Relaxed structures from a DFT study of these cases:
- Au (Fm-3m)
- pseudomorphic Au on Pd(100)

They can include metastable forms and reference structures, such as a clean host or a free molecule. Learned potentials proposed many of the starting structures, and made any amorphous part.

Whole layers (AuPd9, net moment 3.5 μB), relaxed in r2SCAN+rVV10 with the first 2 atoms held:
10
Lattice="2.7509 0 0 0 2.7509 0 0 0 37.6" pbc="T T F"
Pd 0 0 2
Pd 1.375 1.375 3.945
Pd 0 0 5.885
Pd 1.375 1.375 7.837
Pd 0 0 9.79
Pd 1.375 1.375 11.743
Pd 0 0 13.69
Pd 1.375 1.375 15.631
Pd 0 0 17.589
Au 1.375 1.375 19.659

Whole layers (AuPd9), relaxed in PBEsol with the first 2 atoms held:
10
Lattice="2.7403 0 0 0 2.7403 0 0 0 37.4549" pbc="T T F"
Pd 0 0 1.992
Pd 1.37 1.37 3.93
Pd 0 0 5.861
Pd 1.37 1.37 7.797
Pd 0 0 9.734
Pd 1.37 1.37 11.672
Pd 0 0 13.607
Pd 1.37 1.37 15.54
Pd 0 0 17.488
Au 1.37 1.37 19.538

Whole layers (AuPd9), relaxed in rev-vdW-DF2 with the first 2 atoms held:
10
Lattice="2.769 0 0 0 2.769 0 0 0 37.8474" pbc="T T F"
Pd 0 0 2.013
Pd 1.385 1.385 3.971
Pd 0 0 5.922
Pd 1.385 1.385 7.879
Pd 0 0 9.837
Pd 1.385 1.385 11.795
Pd 0 0 13.748
Pd 1.385 1.385 15.702
Pd 0 0 17.67
Au 1.385 1.385 19.752

Whole layers (AuPd9, net moment 2.3 μB), relaxed in RPBE with the first 2 atoms held:
10
Lattice="2.8144 0 0 0 2.8144 0 0 0 38.4671" pbc="T T F"
Pd 0 0 2.046
Pd 1.407 1.407 4.036
Pd 0 0 6.018
Pd 1.407 1.407 8.01
Pd 0 0 10.004
Pd 1.407 1.407 11.997
Pd 0 0 13.986
Pd 1.407 1.407 15.973
Pd 0 0 17.974
Au 1.407 1.407 20.084

Whole layers (Au2Pd9, net moment 3.4 μB), relaxed in r2SCAN+rVV10 with the first 2 atoms held:
11
Lattice="2.7509 0 0 0 2.7509 0 0 0 37.6" pbc="T T F"
Pd 0 0 2
Pd 1.375 1.375 3.945
Pd 0 0 5.886
Pd 1.376 1.376 7.839
Pd 0 0 9.794
Pd 1.376 1.376 11.748
Pd 0.001 0.001 13.694
Pd 1.376 1.376 15.642
Pd 0.001 0.001 17.599
Au 1.376 1.376 19.674
Au 0.001 0.001 21.889

Whole layers (Au2Pd9), relaxed in PBEsol with the first 2 atoms held:
11
Lattice="2.7403 0 0 0 2.7403 0 0 0 37.4549" pbc="T T F"
Pd 0 0 1.992
Pd 1.37 1.37 3.93
Pd 0 0 5.862
Pd 1.37 1.37 7.798
Pd 0 0 9.736
Pd 1.37 1.37 11.673
Pd 0 0 13.608
Pd 1.37 1.37 15.548
Pd 0 0 17.494
Au 1.371 1.371 19.56
Au 0 0 21.744

Whole layers (Au2Pd9), relaxed in rev-vdW-DF2 with the first 2 atoms held:
11
Lattice="2.769 0 0 0 2.769 0 0 0 37.8474" pbc="T T F"
Pd 0 0 2.013
Pd 1.385 1.385 3.971
Pd 0 0 5.923
Pd 1.385 1.385 7.88
Pd 0 0 9.838
Pd 1.385 1.385 11.796
Pd 0 0 13.751
Pd 1.385 1.385 15.712
Pd 0 0 17.679
Au 1.385 1.385 19.769
Au 0 0 21.999

Whole layers (Au2Pd9, net moment 2.3 μB), relaxed in RPBE with the first 2 atoms held:
11
Lattice="2.8144 0 0 0 2.8144 0 0 0 38.4671" pbc="T T F"
Pd 0 0 2.046
Pd 1.407 1.407 4.036
Pd 0 0 6.019
Pd 1.407 1.407 8.012
Pd 0 0 10.007
Pd 1.407 1.407 12
Pd 0 0 13.988
Pd 1.408 1.408 15.981
Pd 0 0 17.98
Au 1.407 1.407 20.098
Au 0 0 22.361

Whole layers (Au3Pd9, net moment 3.4 μB), relaxed in r2SCAN+rVV10 with the first 2 atoms held:
12
Lattice="2.7509 0 0 0 2.7509 0 0 0 37.6" pbc="T T F"
Pd 0 0 2
Pd 1.375 1.375 3.945
Pd 0 0 5.885
Pd 1.376 1.376 7.837
Pd 0 0 9.791
Pd 1.376 1.376 11.743
Pd 0 0 13.688
Pd 1.376 1.376 15.634
Pd 0.001 0.001 17.595
Au 1.376 1.376 19.664
Au 0.001 0.001 21.883
Au 1.377 1.377 24.1

Whole layers (Au3Pd9), relaxed in PBEsol with the first 2 atoms held:
12
Lattice="2.7403 0 0 0 2.7403 0 0 0 37.4549" pbc="T T F"
Pd 0 0 1.992
Pd 1.37 1.37 3.93
Pd 0 0 5.861
Pd 1.37 1.37 7.797
Pd 0 0 9.734
Pd 1.371 1.371 11.67
Pd 0.001 0.001 13.605
Pd 1.371 1.371 15.544
Pd 0.001 0.001 17.496
Au 1.371 1.371 19.555
Au 0.001 0.001 21.759
Au 1.371 1.371 23.945

Whole layers (Au3Pd9), relaxed in rev-vdW-DF2 with the first 2 atoms held:
12
Lattice="2.769 0 0 0 2.769 0 0 0 37.8474" pbc="T T F"
Pd 0 0 2.013
Pd 1.385 1.385 3.971
Pd 0 0 5.923
Pd 1.385 1.385 7.88
Pd 0 0 9.837
Pd 1.385 1.385 11.794
Pd 0 0 13.749
Pd 1.385 1.385 15.71
Pd 0 0 17.683
Au 1.385 1.385 19.766
Au 0 0 22.004
Au 1.385 1.385 24.239

Whole layers (Au3Pd9, net moment 2.2 μB), relaxed in RPBE with the first 2 atoms held:
12
Lattice="2.8144 0 0 0 2.8144 0 0 0 38.4671" pbc="T T F"
Pd 0 0 2.046
Pd 1.407 1.407 4.036
Pd 0 0 6.018
Pd 1.407 1.407 8.011
Pd 0 0 10.005
Pd 1.407 1.407 11.998
Pd 0 0 13.985
Pd 1.407 1.407 15.977
Pd 0 0 17.98
Au 1.408 1.408 20.092
Au 0.001 0.001 22.361
Au 1.408 1.408 24.626

Whole layers (AuPd9, net moment 3.1 μB), relaxed in r2SCAN+rVV10 with the first 2 atoms held:
10
Lattice="2.7509 0 0 0 2.7509 0 0 0 37.6" pbc="T T F"
Pd 0 0 2
Pd 1.375 1.375 3.945
Pd 0 0 5.885
Pd 1.375 1.375 7.838
Pd 0 0 9.791
Pd 1.375 1.375 11.74
Pd 0 0 13.683
Pd 1.375 1.375 15.635
Au 0 0 17.715
Pd 1.375 1.375 19.763

Whole layers (AuPd9), relaxed in PBEsol with the first 2 atoms held:
10
Lattice="2.7403 0 0 0 2.7403 0 0 0 37.4549" pbc="T T F"
Pd 0 0 1.992
Pd 1.37 1.37 3.93
Pd 0 0 5.861
Pd 1.37 1.37 7.798
Pd 0 0 9.733
Pd 1.37 1.37 11.67
Pd 0 0 13.607
Pd 1.37 1.37 15.55
Au 0 0 17.615
Pd 1.37 1.37 19.642

Whole layers (AuPd9), relaxed in rev-vdW-DF2 with the first 2 atoms held:
10
Lattice="2.769 0 0 0 2.769 0 0 0 37.8474" pbc="T T F"
Pd 0 0 2.013
Pd 1.385 1.385 3.971
Pd 0 0 5.923
Pd 1.385 1.385 7.88
Pd 0 0 9.835
Pd 1.385 1.385 11.792
Pd 0 0 13.75
Pd 1.385 1.385 15.714
Au 0 0 17.805
Pd 1.385 1.385 19.865

Whole layers (AuPd9, net moment 2.1 μB), relaxed in RPBE with the first 2 atoms held:
10
Lattice="2.8144 0 0 0 2.8144 0 0 0 38.4671" pbc="T T F"
Pd 0 0 2.046
Pd 1.407 1.407 4.036
Pd 0 0 6.019
Pd 1.407 1.407 8.012
Pd 0 0 10.004
Pd 1.407 1.407 11.995
Pd 0 0 13.983
Pd 1.407 1.407 15.98
Au 0 0 18.102
Pd 1.407 1.407 20.189
